Relaxed structures: amorphous SiO2/HfO2 with an oxide layer of 75% Ti and 25% Pa

Each slab has the added oxide between SiO2 below and HfO2 above. Learned potentials melted, quenched and relaxed it. DFT then relaxed only its middle, for up to 12 steps.

A slab (Hf24O113Pa2Si24Ti6), relaxed in r2SCAN:
169
Lattice="10.5 0 0 0 10.5 0 0 0 29" pbc="T T F"
O 0.204 5.249 5.176
O 2.096 7.242 5.31
O 9.776 2.42 5.431
O 10 7.893 5.532
O 7.37 8.236 5.515
O 7.091 1.838 5.577
O 4.869 7.239 5.646
O 8.949 10.359 5.641
Si 0.604 6.722 5.797
Si 10.411 3.842 6.013
Si 8.625 1.405 6.063
Si 8.78 8.806 6.113
O 4.255 3.054 6.182
Si 3.409 7.758 6.154
O 3.461 9.398 6.179
Si 6.324 7.329 6.367
Si 5.748 2.313 6.464
O 1.421 3.504 6.596
O 7.015 5.874 6.557
O 9.135 4.276 6.926
O 5.224 0.851 6.986
Si 2.862 2.906 7.103
Si 3.783 0.12 7.21
O 2.651 1.291 7.172
O 6.499 3.457 7.336
Si 7.624 4.631 7.38
O 0.657 6.54 7.414
O 3.221 7.095 7.633
O 8.755 1.414 7.706
O 6.136 8.044 7.831
O 8.639 8.682 7.762
Si 1.826 6.92 8.456
O 3.176 3.6 8.561
Si 7.291 8.768 8.721
O 3.758 9.966 8.671
O 7.843 4.937 8.944
O 7.026 10.352 8.969
Si 8.146 1.016 9.146
O 1.691 8.324 9.26
O 1.84 5.689 9.498
Si 2.769 9.421 9.824
O 9.417 0.411 9.914
O 7.551 2.373 9.933
Si 2.835 4.478 9.88
O 1.904 0.252 10.156
Si 7.838 4.008 10.248
O 4.283 5.145 10.188
O 7.467 8.175 10.219
Ti 0.346 0.348 10.976
O 9.186 4.039 11.135
O 3.525 8.856 11.129
O 2.244 3.67 11.164
O 6.715 4.632 11.204
Si 5.117 4.566 11.435
O 4.85 2.958 11.498
O 0.355 2.09 11.568
Si 7.275 8.816 11.732
O 7.303 10.441 11.694
O 0.232 9.403 12.003
Si 9.72 3.044 12.299
O 5.826 8.367 12.315
Pa 6.263 1.716 12.436
O 4.707 0.273 12.505
Si 4.412 9.175 12.472
Si 1.778 3.008 12.613
O 4.621 5.423 12.693
O 8.473 8.266 12.705
O 8.586 2.147 12.979
O 0.368 3.736 13.235
O 1.97 1.503 13.34
Si 9.877 8.87 13.272
O 2.919 3.619 13.669
O 2.327 6.103 13.723
O 6.34 3.568 13.751
Si 3.581 5.09 13.885
O 3.661 8.725 13.856
O 0.316 7.831 14.05
O 9.625 10.151 14.233
O 6.724 0.936 14.322
Si 1.238 6.715 14.747
Ti 8.57 0.957 14.874
Ti 2.6 1.635 15.073
O 4.349 1.795 15.238
Ti 6.158 4.345 15.33
O 4.422 5.06 15.263
O 0.191 5.623 15.307
O 9.48 2.329 15.57
Ti 3.461 8.907 15.69
O 7.221 5.802 15.812
Ti 5.834 0.916 16.025
O 2.188 7.254 15.975
O 5.016 9.793 15.976
O 2.365 10.356 15.951
O 1.767 2.919 16.148
O 7.689 0.038 16.248
Hf 10.451 3.941 16.196
O 6.691 2.844 16.304
O 8.91 4.424 17.606
O 3.545 8.412 17.711
Pa 7.528 6.507 17.804
O 8.805 8.289 17.812
O 0.911 4.709 17.88
O 6.275 8.299 17.936
O 6.101 1.093 17.96
O 3.452 1.35 17.99
O 3.391 4.838 18.009
O 0.934 1.307 18.1
O 6.23 4.757 18.065
Hf 2.311 6.653 18.146
O 1.04 8.377 18.087
O 8.63 1.297 18.18
Hf 7.478 2.941 18.271
Hf 2.339 3.045 18.319
Hf 7.625 9.977 18.259
Hf 2.215 10.147 18.3
Hf 4.826 1.278 19.547
Hf 10.144 4.724 19.518
Hf 4.821 4.874 19.517
O 9.001 6.417 19.487
Hf 10.142 8.234 19.481
Hf 4.939 8.342 19.467
Hf 10.09 1.28 19.568
O 3.724 6.689 19.618
O 9.033 9.941 19.748
O 3.715 10.016 19.717
O 3.78 3.075 19.786
O 8.988 3.11 19.802
O 6.282 2.932 19.921
O 1.052 6.483 19.866
O 6.248 6.571 19.904
O 6.293 10.021 19.948
O 1.064 3.093 19.956
O 1.027 10.066 19.988
O 5.143 1.284 21.623
O 10.394 1.285 21.622
O 5.143 4.784 21.624
O 10.393 4.783 21.619
O 5.143 8.283 21.62
O 10.392 8.289 21.621
O 2.422 1.288 21.816
O 7.672 1.281 21.821
O 2.421 4.787 21.818
O 7.67 4.78 21.818
O 2.421 8.289 21.813
O 7.671 8.285 21.819
Hf 1.307 3.037 22.104
Hf 6.556 3.031 22.108
Hf 1.307 6.538 22.101
Hf 6.557 6.532 22.106
Hf 1.304 10.038 22.102
Hf 6.556 10.034 22.107
Hf 3.89 1.285 23.207
Hf 9.144 1.283 23.209
Hf 3.893 4.786 23.209
Hf 9.144 4.782 23.205
Hf 3.89 8.287 23.204
Hf 9.143 8.286 23.207
O 2.745 3.037 23.633
O 5.187 3.033 23.581
O 7.997 3.034 23.635
O 10.438 3.037 23.577
O 2.747 6.538 23.628
O 5.189 6.537 23.581
O 7.999 6.532 23.63
O 10.439 6.538 23.575
O 2.74 10.037 23.632
O 5.181 10.034 23.575
O 7.992 10.034 23.64
O 10.435 10.038 23.577

A slab (Hf24O113Pa2Si24Ti6), relaxed in r2SCAN:
169
Lattice="10.5 0 0 0 10.5 0 0 0 29" pbc="T T F"
O 7.592 0.254 5.199
O 5.003 0.852 5.189
O 8.409 8.034 5.204
O 10.147 10.115 5.425
O 2.281 0.068 5.475
O 4.732 4.597 5.639
O 7.334 5.437 5.576
O 6.743 2.852 5.744
Si 8.635 9.6 5.726
Si 6.46 1.243 5.859
O 3.147 2.494 5.942
O 2.041 4.934 5.912
Si 3.574 0.929 5.987
O 9.927 5.965 6.009
Si 8.407 6.592 6.034
Si 6.264 4.363 6.194
Si 3.355 4.049 6.327
Si 0.918 10.482 6.373
Si 0.693 5.272 6.78
O 0.814 1.424 7.096
O 8.428 9.501 7.335
O 0.218 3.897 7.445
O 3.861 0.274 7.463
O 6.341 0.931 7.451
O 7.872 6.981 7.526
O 5.873 8.886 7.642
O 0.94 9.397 7.577
O 6.105 4.55 7.826
O 3.555 4.084 7.953
O 1.153 6.205 8.008
Si 7.405 8.448 8.031
Si 5.293 10.36 8.104
Si 0.314 2.493 8.186
O 9.287 2.164 8.579
Si 4.897 4.13 8.866
Si 0.562 9.458 9.165
O 1.26 2.504 9.508
Si 1.149 6.676 9.516
O 5.322 2.763 9.625
O 0.209 7.97 9.646
O 7.561 8.427 9.631
O 9.773 10.348 9.574
O 5.276 0.142 9.698
Si 9.045 1.26 9.912
O 2.674 6.998 9.929
O 1.896 9.928 9.964
O 4.611 5.173 10.056
O 7.498 1.307 10.322
Si 5.884 1.48 10.428
O 0.458 5.541 10.408
O 5.2 7.647 10.408
Si 4.041 6.558 10.652
Si 6.711 7.943 10.914
Si 0.964 2.292 11.107
O 9.898 1.846 11.172
Si 2.205 10.162 11.537
O 7.329 6.64 11.662
O 1.989 1.252 11.77
Si 0.286 4.982 11.89
O 5.45 1.501 12.014
O 1.182 3.64 11.963
O 6.7 9.125 11.995
O 3.675 9.769 12.063
O 9.231 4.58 12.175
O 3.704 6.431 12.22
O 1.116 9.3 12.396
Ti 7.907 5.512 12.941
Hf 5.364 10.048 13.021
O 0.656 6.014 13.06
O 6.686 4.174 13.185
O 7.091 0.728 13.608
Ti 6.257 2.546 13.794
Si 3.682 6.937 13.751
O 10.321 1.654 13.976
O 5.019 7.883 14.001
Si 1.284 8.995 13.987
O 2.331 7.744 14.166
O 8.712 6.268 14.441
O 4.695 2.814 14.646
O 3.843 5.575 14.633
O 10.247 8.988 14.622
O 2.007 10.249 14.673
Pa 8.8 0.395 14.821
Ti 0.085 5.565 14.778
O 1.54 4.298 14.942
O 4.914 10.206 15.072
O 7.559 2.448 15.182
O 7.66 9.14 15.151
Ti 0.55 2.593 15.335
Ti 3.374 4.002 15.39
O 2.351 2.219 15.734
O 9.721 4.032 15.655
Hf 5.734 8.375 15.902
Hf 3.248 0.457 15.987
O 0.312 6.779 15.976
Hf 9.091 7.837 16.173
O 9.83 1.613 16.373
Ti 8.443 3.157 16.703
O 7.208 7.204 16.755
O 4.334 7.425 16.833
O 3.752 4.461 17.163
O 9.215 9.555 17.258
O 4.466 1.553 17.383
O 7.377 4.47 17.415
O 5.896 9.726 17.547
O 2.49 10.05 17.528
O 7.186 1.656 17.653
Si 5.821 0.851 17.909
O 9.357 6.781 18.204
O 1.685 3.098 18.264
Hf 3.743 6.172 18.295
O 9.239 3.064 18.444
O 1.908 6.727 18.378
Hf 7.498 6.119 18.523
Hf 3.615 2.997 18.9
O 5.535 3.363 19.102
O 5.636 6.912 19.109
Hf 9.294 10.036 19.166
O 0.35 0.806 19.358
Hf 1.973 10.07 19.387
O 5.662 0.564 19.524
Hf 7.358 2.952 19.471
Hf 0.413 6.645 19.547
Hf 0.366 2.94 19.598
O 0.304 8.748 19.664
O 7.838 8.556 19.802
Pa 5.684 8.968 19.777
O 3.359 4.781 19.869
O 3.517 8.592 19.894
O 8.302 1.165 20.049
O 3.003 1.279 19.956
O 7.954 4.826 20.009
O 0.177 4.819 20.11
O 1.678 3.042 21.598
O 6.927 3.045 21.609
O 1.675 6.546 21.602
O 6.922 6.548 21.614
O 1.673 10.037 21.598
O 6.921 10.041 21.61
O 4.207 3.041 21.799
O 9.454 3.043 21.803
O 4.205 6.541 21.796
O 9.451 6.543 21.802
O 4.202 10.039 21.804
O 9.45 10.038 21.807
Hf 3.093 1.29 22.081
Hf 8.341 1.29 22.092
Hf 3.091 4.79 22.08
Hf 8.339 4.791 22.095
Hf 3.088 8.289 22.083
Hf 8.335 8.291 22.097
Hf 0.431 3.039 23.186
Hf 5.676 3.039 23.192
Hf 0.426 6.54 23.188
Hf 5.671 6.54 23.196
Hf 0.43 10.037 23.188
Hf 5.675 10.039 23.196
O 1.724 1.287 23.552
O 4.529 1.291 23.615
O 6.971 1.292 23.564
O 9.784 1.291 23.615
O 1.725 4.786 23.555
O 4.528 4.793 23.612
O 6.971 4.788 23.57
O 9.783 4.793 23.617
O 1.724 8.292 23.562
O 4.528 8.287 23.615
O 6.971 8.295 23.575
O 9.782 8.287 23.619

A slab (Hf24O113Pa2Si24Ti6), relaxed in r2SCAN:
169
Lattice="10.5 0 0 0 10.5 0 0 0 29" pbc="T T F"
O 1.678 7.81 5.125
O 2.26 10.498 5.357
O 1.025 2.388 5.567
O 1.518 5.007 5.622
O 9.948 6.637 5.59
O 4.038 8.484 5.777
O 7.526 5.428 5.896
Si 1.042 6.544 5.906
Si 2.509 8.99 5.883
Si 2.102 1.363 6.232
O 3.497 2.172 6.222
O 5.747 3.474 6.297
Si 0.705 3.779 6.342
O 9.637 4.157 6.315
O 5.216 6.1 6.257
O 5.687 0.768 6.382
Si 9.001 5.64 6.444
Si 6.244 4.941 6.743
Si 4.978 2.168 6.837
Si 4.938 7.596 6.785
O 6.199 8.6 7.057
O 2.074 9.091 7.435
O 1.365 6.654 7.505
Si 6.011 10.142 7.524
O 1.629 1.094 7.781
O 0.963 3.523 7.944
O 8.922 6.267 7.936
O 7.383 0.137 8.191
O 9.574 1.588 8.241
O 4.189 7.248 8.153
O 6.573 4.87 8.35
Si 1.471 7.997 8.43
O 4.911 2.234 8.48
O 4.709 10.22 8.549
Si 0.591 2.062 8.584
O 10.448 8.305 8.857
Si 8.236 1.189 9.059
O 3.435 4.955 9.157
Si 9.403 7.077 9.228
O 7.431 2.564 9.287
Si 4.436 1.094 9.53
Si 3.623 6.555 9.48
Si 6.823 3.998 9.71
O 2.307 7.499 9.732
O 8.073 7.761 9.856
O 3.293 2.211 10.091
O 0.769 1.971 10.175
Si 3.808 3.787 10.243
O 10.057 5.986 10.253
O 8.42 0.537 10.512
O 5.418 3.834 10.512
O 7.874 4.703 10.703
O 4.577 6.647 10.772
O 5.087 0.726 10.963
Si 7.533 8.08 11.337
Si 9.32 5.03 11.373
O 6.01 8.712 11.443
O 3.008 4.36 11.55
Si 0.35 2.213 11.713
O 9.924 3.533 11.651
Si 8.81 0.084 11.989
Si 5.444 7.234 11.995
O 8.705 8.957 12.044
O 7.019 6.721 12.113
O 10.314 0.715 12.211
O 2.971 0.053 12.522
Si 4.408 0.809 12.455
O 9.491 5.893 12.741
O 1.434 2.446 12.887
O 4.231 2.357 12.978
Ti 2.878 3.523 13.108
O 7.983 0.648 13.246
O 4.727 6.945 13.393
O 5.398 0.193 13.564
O 1.384 7.945 13.825
Pa 1.671 9.993 14.186
O 2.882 4.812 14.401
Pa 10.159 6.904 14.542
O 9.962 9.484 14.493
Ti 8.958 0.468 14.793
Ti 4.394 5.753 14.785
O 9.874 2.024 14.873
O 5.489 4.285 15.091
O 3.504 9.839 15.149
Si 5.027 10.389 15.106
O 10.255 4.821 15.158
O 5.949 9.122 15.521
O 8.252 7.315 15.659
O 1.245 0.451 15.99
Ti 9.679 3.398 16.036
O 5.138 1.242 16.065
O 7.83 3.185 16.186
O 8.012 0.082 16.276
O 4.301 6.561 16.332
O 0.683 6.987 16.328
Ti 6.066 3.144 16.358
Ti 7.266 8.489 16.584
O 0.082 2.645 17.485
O 5.823 4.421 17.794
Hf 1.319 0.933 17.931
O 3.018 2.141 17.938
O 2.85 4.793 18.006
O 9.739 4.933 17.965
Hf 1.153 5.997 18.006
O 6.551 7.117 17.979
O 8.496 8.665 17.989
O 6.355 2.017 18.068
O 6.233 9.948 18.089
O 2.986 10.106 18.061
Hf 7.971 0.685 18.253
Hf 4.603 0.896 18.336
Hf 4.487 6.119 18.297
O 9.951 0.217 18.39
O 2.607 7.252 18.543
Hf 8.444 6.43 18.65
O 10.375 7.221 19.028
O 8.304 2.409 19.437
Hf 10.046 3.447 19.467
Hf 2.88 3.454 19.552
Hf 6.362 3.484 19.574
Hf 6.436 8.648 19.648
Hf 3.013 8.865 19.619
Hf 9.779 9.038 19.614
O 1.163 2.244 19.732
O 4.721 7.609 19.712
O 4.644 2.323 19.847
O 1.107 4.846 19.96
O 4.634 4.875 20.026
O 7.954 4.936 19.959
O 1.183 9.79 20
O 4.64 10.143 20.06
O 7.993 10.203 20.07
O 8.103 7.6 20.215
O 2.856 3.723 21.713
O 6.358 3.723 21.715
O 9.858 3.725 21.716
O 2.858 8.973 21.702
O 6.355 8.976 21.703
O 9.858 8.979 21.701
O 2.857 0.999 21.897
O 6.357 1 21.9
O 9.857 1.004 21.898
O 2.858 6.247 21.908
O 6.358 6.248 21.906
O 9.858 6.25 21.896
Hf 1.107 5.133 22.197
Hf 4.607 5.133 22.198
Hf 8.108 5.132 22.198
Hf 1.106 10.385 22.184
Hf 4.606 10.383 22.183
Hf 8.107 10.386 22.183
Hf 2.857 2.465 23.293
Hf 6.357 2.465 23.295
Hf 9.858 2.466 23.296
Hf 2.858 7.722 23.289
Hf 6.358 7.722 23.289
Hf 9.858 7.72 23.284
O 1.107 1.316 23.715
O 4.606 1.317 23.713
O 8.107 1.317 23.717
O 1.108 3.759 23.669
O 4.606 3.759 23.668
O 8.106 3.758 23.671
O 1.103 6.571 23.719
O 4.608 6.572 23.721
O 8.111 6.573 23.718
O 1.106 9.011 23.655
O 4.605 9.012 23.656
O 8.104 9.011 23.652

A slab (Hf24O113Pa2Si24Ti6), relaxed in r2SCAN:
169
Lattice="10.5 0 0 0 10.5 0 0 0 29" pbc="T T F"
O 5.72 2.302 5.136
O 0.426 2.668 5.071
O 3.056 2.138 5.194
O 8.345 2.953 5.224
O 6.562 4.777 5.702
Si 6.883 3.196 5.832
Si 9.728 3.36 5.932
Si 4.426 1.811 5.984
Si 1.737 2.535 6.027
O 4.343 6.039 6.026
O 10.031 4.957 6.057
O 3.531 8.483 6.105
O 1.696 6.511 6.205
O 4.562 0.267 6.361
Si 3.181 6.99 6.606
O 1.871 3.975 6.796
Si 5.746 5.693 6.751
Si 0.891 5.282 6.897
O 1.403 1.349 7.103
O 6.633 6.939 7.239
Si 4.098 9.515 7.228
O 4.299 2.592 7.408
O 6.863 2.815 7.426
O 9.836 2.84 7.486
O 9.449 0.381 7.961
Si 0.095 1.511 8.059
O 5.412 4.876 8.112
O 5.341 8.984 8.117
Si 5.512 3.273 8.226
O 3.284 7.019 8.241
O 7.892 8.933 8.289
O 0.522 5.616 8.435
Si 6.588 8.017 8.443
O 2.936 9.624 8.379
Si 8.613 10.077 9.051
Si 2.873 8.289 9.279
O 0.458 1.661 9.634
O 5.417 2.72 9.745
O 1.314 8.217 9.673
O 7.519 0.471 9.83
Si 1.003 5.171 9.927
O 6.498 7.321 9.882
O 2.308 4.188 10.097
O 9.532 9.345 10.109
O 8.373 2.863 10.28
O 10.128 4.761 10.626
O 3.789 8.552 10.598
O 4.76 5.597 10.846
Si 0.396 8.934 10.791
O 7.478 5.112 10.873
Si 7.955 1.487 11.005
Si 6.278 6.172 10.993
O 1.687 6.195 11.059
O 4.359 0.657 11.178
Si 0.341 1.209 11.203
Si 5.192 2.045 11.191
Si 8.736 4.163 11.166
O 1.113 10.288 11.351
Ti 3.18 5.07 11.519
O 9.294 0.953 11.726
Si 4.335 9.607 11.742
O 6.628 1.739 11.915
O 0.007 7.956 11.984
O 4.509 3.24 12.113
O 0.947 2.306 12.18
O 5.853 9.184 12.174
O 6.404 6.678 12.505
O 9.103 3.7 12.685
Ti 1.129 6.892 12.931
O 2.466 4.048 13.082
O 3.011 6.632 13.101
O 3.45 9.447 13.075
Ti 0.365 3.674 13.305
Si 6.372 8.086 13.273
O 0.266 5.494 13.53
Si 3.808 3.32 13.63
O 7.819 8.37 13.914
O 4.106 1.892 14.295
O 1.244 8.131 14.348
Hf 3.396 8.102 14.53
O 7.083 3.109 14.581
O 5.373 7.928 14.554
O 6.53 0.154 14.67
O 4.468 4.374 14.692
Ti 5.922 1.774 14.845
O 0.704 3.141 15.009
O 9.424 0.101 15.233
Hf 7.838 9.429 15.552
Pa 0.699 9.742 15.689
O 2.693 9.574 15.85
Ti 4.594 5.228 16.295
O 9.483 8.293 16.29
Hf 7.721 3.57 16.404
O 0.946 6.273 16.434
O 3.537 6.67 16.401
Si 0.421 2.752 16.541
O 6.268 1.969 16.678
O 9.342 2.533 16.689
O 1.219 1.356 16.854
O 6.28 5.255 16.94
O 8.78 5.28 16.887
Ti 9.857 6.691 17.135
O 6.843 9.415 17.375
O 0.927 3.843 17.686
O 3.76 4.473 17.774
O 3.944 1.812 17.95
O 0.945 9.518 17.945
Hf 2.136 5.822 17.966
Hf 5.679 0.682 18.193
O 4.1 9.81 18.173
Hf 2.412 0.54 18.364
O 7.506 3.525 18.461
O 8.437 7.292 18.601
O 0.354 6.645 18.815
O 7.656 0.59 18.926
Pa 7.244 5.626 19.013
O 2.722 7.329 19.163
Hf 7.585 9.047 19.298
O 5.974 7.404 19.369
Hf 3.967 3.21 19.483
Hf 0.727 8.473 19.608
Hf 4.265 8.466 19.635
O 2.179 2.063 19.682
Hf 0.481 3.413 19.677
O 9.778 1.903 19.798
O 5.672 2.042 19.76
Hf 7.85 2.261 19.922
O 2.293 4.624 19.989
O 9.284 4.599 20.114
O 5.682 4.709 20.076
O 9.452 9.399 20.052
O 2.35 9.767 20.102
O 5.811 9.855 20.102
O 0.593 3.366 21.733
O 4.095 3.366 21.73
O 7.603 3.364 21.734
O 0.592 8.617 21.723
O 4.094 8.618 21.724
O 7.598 8.613 21.725
O 0.592 0.644 21.917
O 4.097 0.644 21.919
O 7.596 0.641 21.915
O 0.591 5.891 21.925
O 4.092 5.89 21.927
O 7.595 5.89 21.926
Hf 2.34 4.777 22.216
Hf 5.843 4.778 22.217
Hf 9.343 4.773 22.22
Hf 2.342 10.03 22.203
Hf 5.845 10.027 22.207
Hf 9.344 10.024 22.203
Hf 0.592 2.109 23.313
Hf 4.096 2.113 23.312
Hf 7.596 2.106 23.312
Hf 0.591 7.365 23.309
Hf 4.091 7.366 23.31
Hf 7.594 7.363 23.312
O 2.343 0.962 23.732
O 5.848 0.962 23.735
O 9.342 0.957 23.733
O 2.345 3.403 23.687
O 5.843 3.404 23.687
O 9.344 3.401 23.695
O 2.34 6.216 23.74
O 5.843 6.218 23.739
O 9.341 6.214 23.743
O 2.34 8.657 23.676
O 5.839 8.658 23.682
O 9.343 8.656 23.681

A slab (Hf24O113Pa2Si24Ti6), relaxed in r2SCAN:
169
Lattice="10.5 0 0 0 10.5 0 0 0 29" pbc="T T F"
O 8.34 2.939 5.119
O 9.342 5.638 5.358
O 2.795 9.296 5.549
O 4.373 0.968 5.707
O 0.444 3.66 5.717
O 0.24 7.899 5.682
Si 9.357 4.074 5.805
O 2.63 5.498 5.823
O 7.881 7.636 6.079
O 5.598 9.187 6.129
O 5.832 3.13 6.247
Si 9.432 7.019 6.226
O 2.979 3.093 6.324
Si 4.148 9.952 6.254
Si 1.805 4.212 6.449
O 5.072 6.774 6.417
Si 1.552 8.604 6.422
Si 7.42 2.819 6.527
Si 4.413 2.364 6.555
Si 6.339 7.835 6.693
Si 3.541 6.37 6.872
O 8.438 3.956 7.203
O 2.469 7.542 7.286
O 0.802 9.751 7.285
O 7.462 1.465 7.46
O 9.897 6.681 7.766
O 3.784 10.035 7.847
O 1.189 4.68 7.905
O 4.423 2.023 8.143
O 3.766 5.393 8.146
O 6.7 7.83 8.271
Si 0.62 0.262 8.525
O 9.77 1.144 8.511
O 1.883 1.278 8.525
Si 3.447 0.871 8.708
Si 0.252 5.694 8.767
Si 8.202 1.289 8.915
O 4.313 7.52 9.376
Si 3.201 6.3 9.482
O 1.541 6.492 9.485
O 7.404 0.172 9.664
Si 5.911 7.605 9.691
O 8.369 2.605 9.848
O 9.992 4.686 9.786
O 0.562 9.894 9.927
O 3.293 1.025 10.372
O 6.64 6.365 10.492
Si 9.692 3.266 10.56
O 0.521 2.276 10.663
O 6.109 8.873 10.66
O 2.683 3.586 10.796
Si 2.136 2.094 11.024
O 3.544 5.882 11.003
Si 7.301 9.884 11.075
O 8.806 9.301 11.291
Si 10.434 9.384 11.347
O 9.093 6.393 11.549
O 0.588 7.949 11.709
Si 2.682 4.822 11.854
Si 7.511 6.367 11.881
O 9.124 3.434 12.076
O 1.166 5.372 12.114
O 6.768 0.303 12.284
Si 0.04 6.544 12.299
O 2.273 1.799 12.622
O 0.338 10.344 12.594
O 6.972 7.632 12.758
O 7.271 5.161 12.933
O 5.943 2.751 13.06
O 3.499 4.393 13.172
Ti 7.721 3.386 13.262
Pa 5.185 0.721 13.716
Ti 1.411 0.668 13.791
O 10.2 6.6 13.869
O 4.737 6.607 13.991
Si 5.94 7.719 14.004
O 5.319 9.201 14.008
Ti 4.8 3.848 14.328
O 2.863 10.266 14.38
O 8.55 2.493 14.624
O 4.142 2.31 14.838
O 6.694 4.061 15.129
O 2.246 6.066 15.055
O 6.833 7.451 15.324
O 6.358 1.016 15.392
Si 3.791 6.39 15.351
Ti 0.534 6.574 15.502
O 0.847 0.68 15.552
O 1.306 8.331 15.654
O 4.37 4.929 15.93
O 9.98 4.994 15.99
Ti 7.421 2.419 16.082
Pa 7.932 5.851 16.052
Ti 2.023 9.81 16.123
O 9.447 7.491 16.223
O 4.082 7.732 16.197
O 8.093 3.999 17.345
O 8.327 1.636 17.477
O 5.924 2.64 17.591
O 3.279 10.047 17.607
O 6.167 6.146 17.666
O 0.827 6.267 17.744
O 0.786 9.683 17.791
O 0.418 2.675 17.948
O 3.425 2.671 17.938
O 5.816 9.68 17.947
O 8.76 9.613 17.999
Hf 4.685 4.361 18.108
Hf 10.112 4.529 18.067
O 3.62 6.116 18.127
O 8.775 6.245 18.143
Hf 4.867 7.843 18.069
Hf 10.053 0.812 18.192
Hf 4.798 0.973 18.213
Hf 9.994 7.978 18.21
Hf 7.477 2.699 19.222
Hf 2.053 2.723 19.422
Hf 2.137 6.228 19.419
Hf 2.185 9.71 19.413
Hf 7.343 9.663 19.404
O 6.201 4.345 19.534
Hf 7.322 6.083 19.488
O 1.052 0.906 19.648
O 6.3 1.026 19.586
O 1.032 4.512 19.588
O 6.305 7.838 19.597
O 1.042 7.977 19.637
O 3.599 8.097 19.723
O 8.86 1.008 19.846
O 8.83 4.295 19.807
O 3.606 0.867 19.853
O 3.533 4.347 19.866
O 8.804 7.959 19.907
O 2.419 2.681 21.516
O 7.67 2.681 21.506
O 2.42 6.18 21.517
O 7.671 6.18 21.506
O 2.419 9.683 21.517
O 7.67 9.682 21.507
O 4.945 2.676 21.712
O 10.197 2.678 21.707
O 4.945 6.176 21.71
O 10.198 6.178 21.705
O 4.944 9.677 21.712
O 10.196 9.676 21.708
Hf 3.832 0.927 22.003
Hf 9.084 0.927 21.991
Hf 3.832 4.426 22.003
Hf 9.084 4.427 21.991
Hf 3.833 7.926 22.002
Hf 9.084 7.926 21.991
Hf 1.167 2.676 23.099
Hf 6.421 2.676 23.093
Hf 1.166 6.176 23.099
Hf 6.42 6.175 23.092
Hf 1.167 9.676 23.099
Hf 6.421 9.675 23.093
O 0.02 0.927 23.519
O 2.461 0.93 23.476
O 5.274 0.926 23.524
O 7.714 0.929 23.463
O 0.019 4.428 23.521
O 2.461 4.427 23.475
O 5.274 4.426 23.524
O 7.713 4.428 23.462
O 0.019 7.925 23.521
O 2.461 7.929 23.473
O 5.273 7.925 23.524
O 7.713 7.928 23.461
